Relaxed structures: Fd-3m LaPt2(111) on Fm-3m Cu(111)

4 cells of LaPt2(111) on 19 of Cu(111), with [1-10] along [2-53]; the film is strained by −0.3% and −0.3% in the plane and +0.4% along its normal. The learned potential PET-MAD placed the film on the substrate, for up to three pairs of terminations. DFT then relaxed up to 6 Å on each side of the interface, with the rest of the substrate held and the rest of the film rigid, and the same atoms of each slab alone.

The interface (114 Cu, 24 La and 48 Pt atoms), relaxed in r2SCAN+rVV10:
186
Lattice="-1.262 -10.929 0 8.8338 -6.5574 0 0 0 38.4" pbc="T T F"
Cu 5.048 -14.577 6.665
Cu 7.572 -14.577 6.665
Cu 1.262 -12.391 6.665
Cu 3.787 -12.391 6.665
Cu 6.31 -12.391 6.665
Cu 0.001 -10.205 6.665
Cu 2.525 -10.205 6.665
Cu 5.048 -10.205 6.665
Cu 7.572 -10.205 6.665
Cu 1.263 -8.019 6.665
Cu 3.787 -8.019 6.665
Cu 6.31 -8.019 6.665
Cu 0.001 -5.834 6.665
Cu 2.525 -5.834 6.665
Cu 5.048 -5.834 6.665
Cu 7.572 -5.834 6.665
Cu 1.263 -3.648 6.665
Cu 3.787 -3.648 6.665
Cu 0.001 -1.462 6.665
Cu 7.572 -16.034 8.693
Cu 3.786 -13.849 8.693
Cu 6.31 -13.849 8.693
Cu 0 -11.663 8.693
Cu 2.524 -11.663 8.693
Cu 5.048 -11.663 8.693
Cu 7.572 -11.663 8.693
Cu 1.262 -9.477 8.693
Cu 3.786 -9.477 8.693
Cu 6.31 -9.477 8.693
Cu 0 -7.291 8.693
Cu 2.524 -7.291 8.693
Cu 5.048 -7.291 8.693
Cu 7.572 -7.291 8.693
Cu 1.262 -5.106 8.693
Cu 3.786 -5.106 8.693
Cu 6.31 -5.106 8.693
Cu 0 -2.92 8.693
Cu 2.524 -2.92 8.693
Cu 6.315 -15.298 10.726
Cu 2.529 -13.113 10.726
Cu 5.053 -13.113 10.726
Cu 7.577 -13.113 10.726
Cu -1.257 -10.927 10.726
Cu 1.267 -10.927 10.726
Cu 3.791 -10.927 10.726
Cu 6.315 -10.927 10.726
Cu 0.005 -8.741 10.726
Cu 2.529 -8.741 10.726
Cu 5.053 -8.741 10.726
Cu 7.577 -8.741 10.726
Cu 1.267 -6.555 10.726
Cu 3.791 -6.555 10.726
Cu 6.315 -6.555 10.726
Cu 0.005 -4.369 10.726
Cu 2.529 -4.369 10.726
Cu 5.053 -4.369 10.726
Cu 1.267 -2.184 10.726
Cu 7.587 -10.204 12.747
Cu 6.321 -8.02 12.745
Cu 0.013 -1.46 12.746
Cu 5.056 -14.565 12.796
Cu 7.584 -14.564 12.786
Cu 1.279 -12.385 12.779
Cu 3.794 -12.401 12.799
Cu 6.33 -12.394 12.782
Cu 0.006 -10.192 12.773
Cu 2.532 -10.213 12.785
Cu 5.041 -10.216 12.765
Cu 1.277 -8.018 12.77
Cu 3.792 -8.031 12.775
Cu 0.029 -5.831 12.777
Cu 2.55 -5.835 12.786
Cu 5.055 -5.835 12.778
Cu 7.587 -5.81 12.768
Cu 1.296 -3.659 12.77
Cu 3.814 -3.646 12.802
Cu 6.284 -9.498 14.747
Cu 7.574 -7.257 14.747
Cu 5.065 -11.688 14.818
Cu -0.029 -11.642 14.79
Cu 7.612 -11.644 14.792
Cu 1.257 -9.464 14.817
Cu 0.017 -7.294 14.822
Cu 2.519 -7.306 14.818
Cu 5.049 -7.332 14.79
Cu 6.286 -5.106 14.815
Cu 0.036 -2.939 14.753
Cu 2.541 -2.895 14.818
Cu 7.574 -16.016 14.856
Cu 6.302 -13.854 14.853
Cu 3.792 -13.849 14.935
Cu 2.537 -11.674 14.857
Cu 3.772 -9.49 14.856
Cu 1.287 -5.117 14.86
Cu 3.793 -5.093 14.856
Cu 7.567 -8.743 16.631
Cu 7.604 -13.084 16.8
Cu 1.21 -10.912 16.797
Cu 6.408 -10.912 16.804
Cu 6.271 -6.658 16.802
Cu 3.79 -6.61 16.799
Cu 1.192 -2.109 16.807
Cu 6.242 -15.341 16.882
Cu 3.849 -10.967 16.885
Cu 2.527 -8.774 16.936
Cu 5.052 -8.807 16.944
Cu -0.032 -8.74 16.938
Cu 1.277 -6.544 16.943
Cu 8.767 -6.536 16.948
Cu 2.516 -4.302 16.886
Cu 2.489 -13.117 17.019
Cu 5.062 -13.091 17.019
Cu 5.057 -4.405 17.021
Cu 0.045 -4.334 16.951
Pt 5.472 -11.325 19.026
Pt 1.261 -8.03 19.039
Pt 6.396 -5.646 19.026
Pt 2.014 -2.739 19.027
La 2.446 -10.949 19.448
La 7.566 -8.748 19.375
La 3.196 -5.53 19.449
La 6.961 -14.147 19.451
Pt 7.228 -11.464 21.213
Pt 5.039 -9.817 21.235
Pt 5.382 -7.091 21.217
Pt 7.903 -6.018 21.243
Pt 0.928 -3.848 21.245
Pt 1.251 -1.129 21.209
Pt 4.706 -12.557 21.312
Pt 0.327 -9.311 21.262
Pt 2.838 -8.179 21.263
Pt 0.605 -6.57 21.257
Pt 5.694 -4.363 21.306
Pt 3.465 -2.756 21.309
La 7.569 -8.754 22.82
La 6.943 -14.221 22.868
La 2.52 -10.935 22.869
La 3.148 -5.477 22.867
Pt 3.78 -13.851 23.507
Pt -0.629 -10.592 23.469
Pt 4.425 -8.374 23.469
Pt -0.026 -5.11 23.47
La 5.675 -11.289 23.996
La 1.258 -8.017 24.003
La 6.309 -5.838 23.998
La 1.878 -2.556 23.997
Pt 7.566 -15.675 25.719
Pt 5.353 -14.037 25.714
Pt 7.88 -12.944 25.712
Pt 3.149 -12.396 25.719
Pt 0.936 -10.758 25.714
Pt 8.197 -10.21 25.719
Pt 3.463 -9.665 25.712
Pt 5.984 -8.572 25.714
Pt 8.511 -7.48 25.712
Pt 3.78 -6.931 25.719
Pt 1.567 -5.293 25.714
Pt 4.094 -4.201 25.712
La 5.668 -11.3 27.399
La 1.251 -8.021 27.399
La 6.299 -5.835 27.399
La 1.882 -2.556 27.399
Pt 6.932 -14.214 27.966
Pt 2.515 -10.935 27.966
Pt 7.563 -8.75 27.966
Pt 3.146 -5.471 27.966
La 3.775 -13.846 28.47
La -0.642 -10.567 28.47
La 4.406 -8.381 28.47
La -0.011 -5.103 28.47
Pt 5.986 -15.501 30.238
Pt 6.301 -12.746 30.235
Pt 1.569 -12.223 30.238
Pt 4.111 -11.121 30.232
Pt 6.617 -10.037 30.238
Pt 1.884 -9.468 30.235
Pt -0.306 -7.842 30.232
Pt 6.932 -7.282 30.235
Pt 2.2 -6.758 30.238
Pt 4.742 -5.656 30.232
Pt 2.515 -4.003 30.235
Pt 0.325 -2.378 30.232
La 3.772 -13.852 31.749
La -0.645 -10.573 31.749
La 4.403 -8.387 31.749
La -0.014 -5.109 31.749

The strained slab of Fd-3m LaPt2(111) alone (24 La and 48 Pt atoms), relaxed in r2SCAN+rVV10:
72
Lattice="-1.262 -10.929 0 8.8338 -6.5574 0 0 0 25.92" pbc="T T F"
Pt 5.594 -11.398 6.63
Pt 1.202 -7.91 6.623
Pt 6.448 -5.838 6.626
Pt 1.886 -2.547 6.627
La 6.927 -14.184 6.908
La 2.621 -11.081 6.927
La 7.693 -8.5 6.91
La 2.892 -5.452 6.92
Pt 7.234 -11.458 8.846
Pt 5.038 -9.846 8.82
Pt 0.347 -9.284 8.846
Pt 2.837 -8.178 8.812
Pt 5.378 -7.104 8.821
Pt 5.669 -4.396 8.842
Pt 3.466 -2.748 8.845
Pt 4.741 -12.586 8.87
Pt 0.611 -6.553 8.861
Pt 7.899 -5.984 8.873
Pt 0.926 -3.805 8.855
Pt 1.284 -1.083 8.851
La 6.946 -14.214 10.427
La 2.532 -10.923 10.42
La 7.555 -8.749 10.41
La 3.169 -5.474 10.41
Pt 4.414 -8.378 11.03
Pt 3.782 -13.844 11.051
Pt -0.631 -10.562 11.053
Pt -0.004 -5.103 11.052
La 5.677 -11.288 11.605
La 1.267 -8.01 11.601
La 6.306 -5.825 11.605
La 1.887 -2.545 11.599
Pt 7.574 -15.673 13.293
Pt 5.36 -14.035 13.288
Pt 7.888 -12.943 13.286
Pt 3.157 -12.394 13.293
Pt 0.943 -10.756 13.288
Pt 8.205 -10.209 13.293
Pt 3.471 -9.664 13.286
Pt 5.991 -8.571 13.288
Pt 8.519 -7.478 13.286
Pt 3.788 -6.93 13.293
Pt 1.574 -5.292 13.288
Pt 4.102 -4.2 13.286
La 5.676 -11.298 14.974
La 1.259 -8.019 14.974
La 6.307 -5.834 14.974
La 1.89 -2.555 14.974
Pt 6.939 -14.213 15.54
Pt 2.522 -10.934 15.54
Pt 7.57 -8.748 15.54
Pt 3.153 -5.47 15.54
La 3.782 -13.844 16.044
La -0.635 -10.566 16.044
La 4.413 -8.38 16.044
La -0.004 -5.101 16.044
Pt 5.993 -15.5 17.812
Pt 6.309 -12.745 17.809
Pt 1.577 -12.221 17.812
Pt 4.119 -11.12 17.806
Pt 6.624 -10.035 17.812
Pt 1.892 -9.466 17.809
Pt -0.298 -7.841 17.806
Pt 6.94 -7.28 17.809
Pt 2.208 -6.757 17.812
Pt 4.75 -5.655 17.806
Pt 2.523 -4.002 17.809
Pt 0.333 -2.376 17.806
La 3.78 -13.85 19.324
La -0.637 -10.572 19.324
La 4.411 -8.386 19.324
La -0.006 -5.107 19.324

The interface (114 Cu, 24 La and 48 Pt atoms), relaxed in r2SCAN+rVV10:
186
Lattice="-1.262 -10.929 0 8.8338 -6.5574 0 0 0 38.4" pbc="T T F"
Cu 5.048 -14.577 7.263
Cu 7.572 -14.577 7.263
Cu 1.262 -12.391 7.263
Cu 3.787 -12.391 7.263
Cu 6.31 -12.391 7.263
Cu 0.001 -10.205 7.263
Cu 2.525 -10.205 7.263
Cu 5.048 -10.205 7.263
Cu 7.572 -10.205 7.263
Cu 1.263 -8.019 7.263
Cu 3.787 -8.019 7.263
Cu 6.31 -8.019 7.263
Cu 0.001 -5.834 7.263
Cu 2.525 -5.834 7.263
Cu 5.048 -5.834 7.263
Cu 7.572 -5.834 7.263
Cu 1.263 -3.648 7.263
Cu 3.787 -3.648 7.263
Cu 0.001 -1.462 7.263
Cu 7.572 -16.034 9.291
Cu 3.786 -13.849 9.291
Cu 6.31 -13.849 9.291
Cu 0 -11.663 9.291
Cu 2.524 -11.663 9.291
Cu 5.048 -11.663 9.291
Cu 7.572 -11.663 9.291
Cu 1.262 -9.477 9.291
Cu 3.786 -9.477 9.291
Cu 6.31 -9.477 9.291
Cu 0 -7.291 9.291
Cu 2.524 -7.291 9.291
Cu 5.048 -7.291 9.291
Cu 7.572 -7.291 9.291
Cu 1.262 -5.106 9.291
Cu 3.786 -5.106 9.291
Cu 6.31 -5.106 9.291
Cu 0 -2.92 9.291
Cu 2.524 -2.92 9.291
Cu 6.315 -15.298 11.323
Cu 2.529 -13.113 11.323
Cu 5.053 -13.113 11.323
Cu 7.577 -13.113 11.323
Cu -1.257 -10.927 11.323
Cu 1.267 -10.927 11.323
Cu 3.791 -10.927 11.323
Cu 6.315 -10.927 11.323
Cu 0.005 -8.741 11.323
Cu 2.529 -8.741 11.323
Cu 5.053 -8.741 11.323
Cu 7.577 -8.741 11.323
Cu 1.267 -6.555 11.323
Cu 3.791 -6.555 11.323
Cu 6.315 -6.555 11.323
Cu 0.005 -4.369 11.323
Cu 2.529 -4.369 11.323
Cu 5.053 -4.369 11.323
Cu 1.267 -2.184 11.323
Cu 6.338 -8.024 13.331
Cu 5.041 -5.84 13.332
Cu 7.58 -5.808 13.333
Cu 5.059 -14.55 13.367
Cu 7.574 -14.563 13.367
Cu 1.284 -12.38 13.401
Cu 3.785 -12.381 13.401
Cu 6.32 -12.364 13.375
Cu 0.016 -10.211 13.377
Cu 2.533 -10.213 13.399
Cu 5.045 -10.207 13.372
Cu 7.596 -10.199 13.366
Cu 1.25 -8.03 13.37
Cu 3.776 -8.026 13.362
Cu 0.01 -5.831 13.382
Cu 2.53 -5.843 13.365
Cu 1.295 -3.657 13.374
Cu 3.8 -3.632 13.374
Cu 0.029 -1.471 13.365
Cu 5.104 -7.34 15.326
Cu 7.602 -7.219 15.325
Cu 6.247 -5.117 15.331
Cu 7.608 -16.033 15.381
Cu 6.317 -13.775 15.411
Cu 5.041 -11.672 15.448
Cu 7.603 -11.638 15.436
Cu 1.286 -9.489 15.446
Cu 6.296 -9.504 15.366
Cu -0.022 -7.279 15.441
Cu 2.466 -7.331 15.399
Cu 1.278 -5.136 15.436
Cu 3.78 -5.07 15.376
Cu 0.076 -2.953 15.407
Cu 2.535 -2.895 15.441
Cu 3.815 -13.853 15.459
Cu -0.008 -11.671 15.459
Cu 2.531 -11.659 15.535
Cu 3.79 -9.452 15.45
Cu 6.229 -15.309 17.195
Cu 7.598 -8.677 17.17
Cu 3.825 -6.623 17.174
Cu 2.533 -13.231 17.511
Cu 1.151 -10.877 17.522
Cu 3.891 -10.857 17.494
Cu 6.321 -10.946 17.468
Cu 0.02 -8.728 17.459
Cu 6.305 -6.555 17.462
Cu 2.498 -4.363 17.459
Cu 7.563 -13.062 17.563
Cu 5.133 -8.702 17.566
Cu 1.238 -6.599 17.575
Cu 8.75 -6.512 17.574
Cu 5.038 -4.457 17.573
Cu 0.052 -4.373 17.562
Cu 5.007 -13.144 17.671
Cu 2.582 -8.765 17.656
Cu 1.257 -2.128 17.656
La 6.939 -14.952 19.725
La 7.597 -9.366 19.715
La 3.26 -6.178 19.715
La 2.571 -11.634 19.827
Pt 0.035 -5.809 19.845
Pt 3.841 -14.417 19.936
Pt -0.459 -11.331 19.926
Pt 4.335 -9.142 19.938
La 1.932 -3.293 20.547
La 5.76 -11.974 20.554
La 1.277 -8.691 20.554
La 6.35 -6.52 20.584
Pt 7.628 -16.379 22.261
Pt 5.397 -14.733 22.291
Pt 7.94 -13.62 22.27
Pt 8.245 -10.913 22.255
Pt 6.023 -9.253 22.267
Pt 8.565 -8.153 22.281
Pt 3.838 -7.627 22.282
Pt 1.605 -5.971 22.265
Pt 4.153 -4.877 22.269
Pt 3.214 -13.102 22.361
Pt 0.975 -11.454 22.363
Pt 3.522 -10.338 22.361
La 5.74 -11.995 23.979
La 1.307 -8.706 23.978
La 6.357 -6.531 23.972
La 1.929 -3.261 23.974
Pt 6.991 -14.906 24.537
Pt 7.613 -9.439 24.533
Pt 3.196 -6.154 24.535
Pt 2.57 -11.624 24.579
La 3.829 -14.533 25.086
La -0.588 -11.254 25.086
La 4.46 -9.068 25.086
La 0.043 -5.79 25.086
Pt 6.039 -16.175 26.776
Pt 6.356 -13.441 26.783
Pt 1.622 -12.896 26.776
Pt 4.143 -11.803 26.778
Pt 6.67 -10.71 26.776
Pt 1.94 -10.162 26.783
Pt -0.274 -8.524 26.778
Pt 6.987 -7.976 26.783
Pt 2.253 -7.431 26.776
Pt 4.774 -6.338 26.778
Pt 2.57 -4.697 26.783
Pt 0.357 -3.059 26.778
La 3.826 -14.531 28.493
La -0.591 -11.252 28.493
La 4.457 -9.067 28.493
La 0.04 -5.788 28.493
Pt 5.721 -11.982 28.978
Pt 1.304 -8.703 28.978
Pt 6.352 -6.517 28.978
Pt 1.935 -3.239 28.978
La 6.979 -14.891 30.1
La 2.562 -11.612 30.1
La 7.61 -9.426 30.1
La 3.193 -6.148 30.1
Pt 4.758 -13.272 31.166
Pt 7.325 -12.162 31.166
Pt 5.08 -10.493 31.162
Pt 0.341 -9.993 31.166
Pt 2.909 -8.883 31.166
Pt 5.388 -7.807 31.166
Pt 0.663 -7.215 31.162
Pt 7.956 -6.698 31.166
Pt 5.71 -5.029 31.162
Pt 0.972 -4.529 31.166
Pt 3.54 -3.419 31.166
Pt 1.294 -1.75 31.162

The strained slab of Fd-3m LaPt2(111) alone (24 La and 48 Pt atoms), relaxed in r2SCAN+rVV10:
72
Lattice="-1.262 -10.929 0 8.8338 -6.5574 0 0 0 25.6" pbc="T T F"
La 6.957 -14.864 7.035
La 2.539 -11.64 7.016
La 7.699 -9.43 7.025
La 3.21 -6.218 7.017
Pt 3.847 -14.536 7.563
Pt -0.558 -11.299 7.564
Pt 4.449 -9.068 7.558
Pt 0.06 -5.814 7.566
La 5.708 -11.922 8.217
La 1.286 -8.724 8.216
La 6.367 -6.532 8.209
La 1.995 -3.295 8.224
Pt 7.619 -16.343 9.795
Pt 5.42 -14.712 9.826
Pt 7.924 -13.614 9.834
Pt 3.213 -13.065 9.817
Pt 1.001 -11.443 9.839
Pt 8.248 -10.876 9.803
Pt 3.508 -10.34 9.833
Pt 6.049 -9.239 9.824
Pt 8.567 -8.157 9.837
Pt 3.827 -7.606 9.818
Pt 1.629 -5.971 9.84
Pt 4.153 -4.886 9.832
La 5.736 -11.996 11.565
La 1.312 -8.717 11.564
La 6.367 -6.529 11.56
La 1.945 -3.248 11.565
Pt 6.991 -14.906 12.092
Pt 2.579 -11.622 12.097
Pt 7.622 -9.44 12.093
Pt 3.209 -6.16 12.095
La 3.837 -14.538 12.638
La -0.58 -11.259 12.638
La 4.468 -9.073 12.638
La 0.051 -5.795 12.638
Pt 6.047 -16.179 14.327
Pt 6.364 -13.445 14.334
Pt 1.63 -12.901 14.327
Pt 4.151 -11.807 14.33
Pt 6.678 -10.715 14.327
Pt 1.947 -10.167 14.334
Pt -0.266 -8.529 14.33
Pt 6.995 -7.981 14.334
Pt 2.261 -7.436 14.327
Pt 4.782 -6.343 14.33
Pt 2.578 -4.702 14.334
Pt 0.365 -3.064 14.33
La 3.834 -14.536 16.044
La -0.583 -11.257 16.044
La 4.465 -9.071 16.044
La 0.048 -5.793 16.044
Pt 5.729 -11.987 16.529
Pt 1.312 -8.708 16.529
Pt 6.36 -6.522 16.529
Pt 1.943 -3.244 16.529
La 6.987 -14.896 17.652
La 2.57 -11.617 17.652
La 7.618 -9.431 17.652
La 3.201 -6.152 17.652
Pt 4.766 -13.277 18.718
Pt 7.333 -12.167 18.718
Pt 5.088 -10.498 18.714
Pt 0.349 -9.998 18.718
Pt 2.917 -8.888 18.718
Pt 5.396 -7.812 18.718
Pt 0.671 -7.22 18.714
Pt 7.964 -6.702 18.718
Pt 5.718 -5.034 18.714
Pt 0.98 -4.534 18.718
Pt 3.548 -3.424 18.718
Pt 1.302 -1.755 18.714

The interface (114 Cu, 24 La and 48 Pt atoms), relaxed in r2SCAN+rVV10:
186
Lattice="-1.262 -10.929 0 8.8338 -6.5574 0 0 0 40.32" pbc="T T F"
Cu 5.048 -14.577 7.442
Cu 7.572 -14.577 7.442
Cu 1.262 -12.391 7.442
Cu 3.787 -12.391 7.442
Cu 6.31 -12.391 7.442
Cu 0.001 -10.205 7.442
Cu 2.525 -10.205 7.442
Cu 5.048 -10.205 7.442
Cu 7.572 -10.205 7.442
Cu 1.263 -8.019 7.442
Cu 3.787 -8.019 7.442
Cu 6.31 -8.019 7.442
Cu 0.001 -5.834 7.442
Cu 2.525 -5.834 7.442
Cu 5.048 -5.834 7.442
Cu 7.572 -5.834 7.442
Cu 1.263 -3.648 7.442
Cu 3.787 -3.648 7.442
Cu 0.001 -1.462 7.442
Cu 7.572 -16.034 9.47
Cu 3.786 -13.849 9.47
Cu 6.31 -13.849 9.47
Cu 0 -11.663 9.47
Cu 2.524 -11.663 9.47
Cu 5.048 -11.663 9.47
Cu 7.572 -11.663 9.47
Cu 1.262 -9.477 9.47
Cu 3.786 -9.477 9.47
Cu 6.31 -9.477 9.47
Cu 0 -7.291 9.47
Cu 2.524 -7.291 9.47
Cu 5.048 -7.291 9.47
Cu 7.572 -7.291 9.47
Cu 1.262 -5.106 9.47
Cu 3.786 -5.106 9.47
Cu 6.31 -5.106 9.47
Cu 0 -2.92 9.47
Cu 2.524 -2.92 9.47
Cu 6.315 -15.298 11.502
Cu 2.529 -13.113 11.502
Cu 5.053 -13.113 11.502
Cu 7.577 -13.113 11.502
Cu -1.257 -10.927 11.502
Cu 1.267 -10.927 11.502
Cu 3.791 -10.927 11.502
Cu 6.315 -10.927 11.502
Cu 0.005 -8.741 11.502
Cu 2.529 -8.741 11.502
Cu 5.053 -8.741 11.502
Cu 7.577 -8.741 11.502
Cu 1.267 -6.555 11.502
Cu 3.791 -6.555 11.502
Cu 6.315 -6.555 11.502
Cu 0.005 -4.369 11.502
Cu 2.529 -4.369 11.502
Cu 5.053 -4.369 11.502
Cu 1.267 -2.184 11.502
Cu 5.06 -14.575 13.544
Cu 1.281 -12.387 13.547
Cu 6.323 -12.388 13.546
Cu 0.004 -10.209 13.546
Cu 2.538 -10.2 13.546
Cu 5.069 -10.208 13.548
Cu 1.279 -8.02 13.546
Cu 3.796 -8.02 13.548
Cu 6.317 -8.013 13.545
Cu 0.012 -5.839 13.546
Cu 2.539 -5.823 13.546
Cu 7.586 -5.831 13.548
Cu 3.798 -3.648 13.548
Cu 7.587 -14.573 13.553
Cu 3.797 -12.389 13.553
Cu 7.589 -10.198 13.552
Cu 5.061 -5.834 13.554
Cu 1.269 -3.646 13.55
Cu 0.014 -1.465 13.552
Cu 7.574 -16.013 15.598
Cu 3.797 -13.853 15.587
Cu 6.306 -13.848 15.583
Cu 0.023 -11.675 15.587
Cu 5.044 -11.674 15.597
Cu 7.585 -11.652 15.572
Cu 2.534 -11.633 15.599
Cu 1.237 -9.495 15.572
Cu 3.824 -9.494 15.579
Cu 6.32 -9.453 15.584
Cu 0.031 -7.307 15.6
Cu 2.531 -7.25 15.573
Cu 5.03 -7.301 15.598
Cu 7.581 -7.299 15.573
Cu 1.246 -5.112 15.584
Cu 3.811 -5.108 15.602
Cu 6.322 -5.094 15.585
Cu 0.008 -2.918 15.626
Cu 2.523 -2.914 15.57
Cu 7.581 -13.135 17.548
Cu 2.52 -8.737 17.451
Cu 2.537 -13.09 17.559
Cu -1.232 -10.927 17.557
Cu 6.297 -10.895 17.558
Cu 6.282 -6.548 17.555
Cu 2.503 -4.391 17.553
Cu 6.307 -15.291 17.692
Cu 5.041 -13.114 17.687
Cu 1.268 -10.929 17.729
Cu 3.793 -10.919 17.731
Cu -0.001 -8.748 17.735
Cu 5.047 -8.729 17.728
Cu 7.566 -8.743 17.689
Cu 1.255 -6.557 17.731
Cu 3.777 -6.549 17.737
Cu 0.007 -4.371 17.696
Cu 5.053 -4.368 17.691
Cu 1.261 -2.174 17.695
La 6.936 -12.048 20.108
La 2.525 -8.766 20.127
La 7.574 -6.572 20.109
La 3.155 -3.302 20.11
Pt 6.638 -14.77 21.764
Pt 4.413 -13.104 21.76
Pt 2.223 -11.489 21.765
Pt 4.72 -10.402 21.77
Pt -0.007 -9.829 21.76
Pt 7.269 -9.292 21.762
Pt 5.034 -7.641 21.759
Pt 0.302 -7.126 21.769
Pt 2.85 -6.019 21.762
Pt 5.347 -4.937 21.768
Pt 0.613 -4.365 21.755
Pt 0.937 -1.663 21.767
La 6.936 -12.015 23.406
La 2.519 -8.739 23.415
La 7.568 -6.554 23.407
La 3.15 -3.275 23.407
Pt 5.047 -14.567 23.975
Pt 0.629 -11.288 23.975
Pt 5.678 -9.1 23.975
Pt 1.26 -5.82 23.974
La 3.785 -11.661 24.514
La -0.633 -8.381 24.513
La 4.416 -6.195 24.513
La -0.001 -2.917 24.513
Pt 5.67 -16.019 26.212
Pt 3.465 -14.379 26.215
Pt 5.984 -13.284 26.22
Pt 1.253 -12.74 26.212
Pt -0.952 -11.101 26.215
Pt 6.301 -10.554 26.212
Pt 1.567 -10.005 26.22
Pt 4.096 -8.915 26.215
Pt 6.615 -7.82 26.22
Pt 1.884 -7.275 26.212
Pt -0.321 -5.636 26.215
Pt 2.198 -4.541 26.22
La 3.781 -11.645 27.892
La -0.636 -8.366 27.892
La 4.412 -6.181 27.892
La -0.005 -2.902 27.892
Pt 6.935 -12.008 28.449
Pt 2.518 -8.73 28.449
Pt 7.566 -6.544 28.449
Pt 3.149 -3.265 28.449
La 5.044 -14.557 29.068
La 0.628 -11.278 29.068
La 5.675 -9.092 29.068
La 1.258 -5.813 29.068
Pt 7.239 -16.188 30.68
Pt 7.574 -13.459 30.676
Pt 2.822 -12.91 30.68
Pt 5.354 -11.838 30.679
Pt 7.87 -10.724 30.68
Pt 3.157 -10.18 30.676
Pt 0.937 -8.559 30.679
Pt 8.205 -7.994 30.676
Pt 3.453 -7.445 30.68
Pt 5.985 -6.373 30.679
Pt 3.788 -4.715 30.676
Pt 1.568 -3.094 30.679
La 5.043 -14.551 32.604
La 0.626 -11.272 32.604
La 5.674 -9.086 32.604
La 1.257 -5.808 32.604
Pt 3.775 -11.626 32.895
Pt -0.642 -8.347 32.895
Pt 4.406 -6.162 32.895
Pt -0.011 -2.883 32.895

The strained slab of Fd-3m LaPt2(111) alone (24 La and 48 Pt atoms), relaxed in r2SCAN+rVV10:
72
Lattice="-1.262 -10.929 0 8.8338 -6.5574 0 0 0 25.92" pbc="T T F"
La 6.986 -12.033 6.638
La 2.562 -8.748 6.639
La 7.602 -6.582 6.64
La 3.19 -3.298 6.639
Pt 6.625 -14.899 8.134
Pt 4.533 -13.066 8.14
Pt 2.209 -11.62 8.134
Pt 4.623 -10.336 8.136
Pt 0.117 -9.787 8.14
Pt 7.255 -9.432 8.133
Pt 5.162 -7.602 8.139
Pt 0.205 -7.056 8.135
Pt 2.838 -6.154 8.132
Pt 5.254 -4.871 8.137
Pt 0.746 -4.322 8.139
Pt 0.837 -1.592 8.137
La 6.939 -12.035 9.902
La 2.523 -8.757 9.902
La 7.573 -6.569 9.903
La 3.157 -3.29 9.902
Pt 5.052 -14.588 10.381
Pt 0.635 -11.309 10.381
Pt 5.683 -9.123 10.381
Pt 1.265 -5.845 10.381
La 3.789 -11.679 10.936
La -0.629 -8.4 10.937
La 4.419 -6.215 10.937
La 0.004 -2.937 10.937
Pt 5.683 -16.042 12.641
Pt 3.478 -14.403 12.644
Pt 5.997 -13.308 12.648
Pt 1.266 -12.763 12.641
Pt -0.939 -11.124 12.644
Pt 6.314 -10.578 12.641
Pt 1.58 -10.029 12.648
Pt 4.109 -8.938 12.644
Pt 6.628 -7.843 12.648
Pt 1.897 -7.299 12.641
Pt -0.308 -5.66 12.644
Pt 2.211 -4.564 12.648
La 3.794 -11.668 14.32
La -0.623 -8.39 14.32
La 4.425 -6.204 14.32
La 0.008 -2.925 14.32
Pt 6.948 -12.032 14.878
Pt 2.531 -8.753 14.878
Pt 7.579 -6.567 14.878
Pt 3.162 -3.289 14.878
La 5.057 -14.58 15.496
La 0.64 -11.301 15.496
La 5.688 -9.116 15.496
La 1.271 -5.837 15.496
Pt 7.252 -16.212 17.109
Pt 7.587 -13.482 17.104
Pt 2.835 -12.933 17.109
Pt 5.367 -11.861 17.108
Pt 7.883 -10.747 17.109
Pt 3.17 -10.203 17.104
Pt 0.95 -8.582 17.108
Pt 8.218 -8.018 17.104
Pt 3.466 -7.469 17.109
Pt 5.998 -6.397 17.108
Pt 3.801 -4.739 17.104
Pt 1.581 -3.118 17.108
La 5.056 -14.574 19.033
La 0.639 -11.296 19.033
La 5.687 -9.11 19.033
La 1.27 -5.831 19.033
Pt 3.788 -11.65 19.324
Pt -0.629 -8.371 19.324
Pt 4.419 -6.185 19.324
Pt 0.002 -2.906 19.324
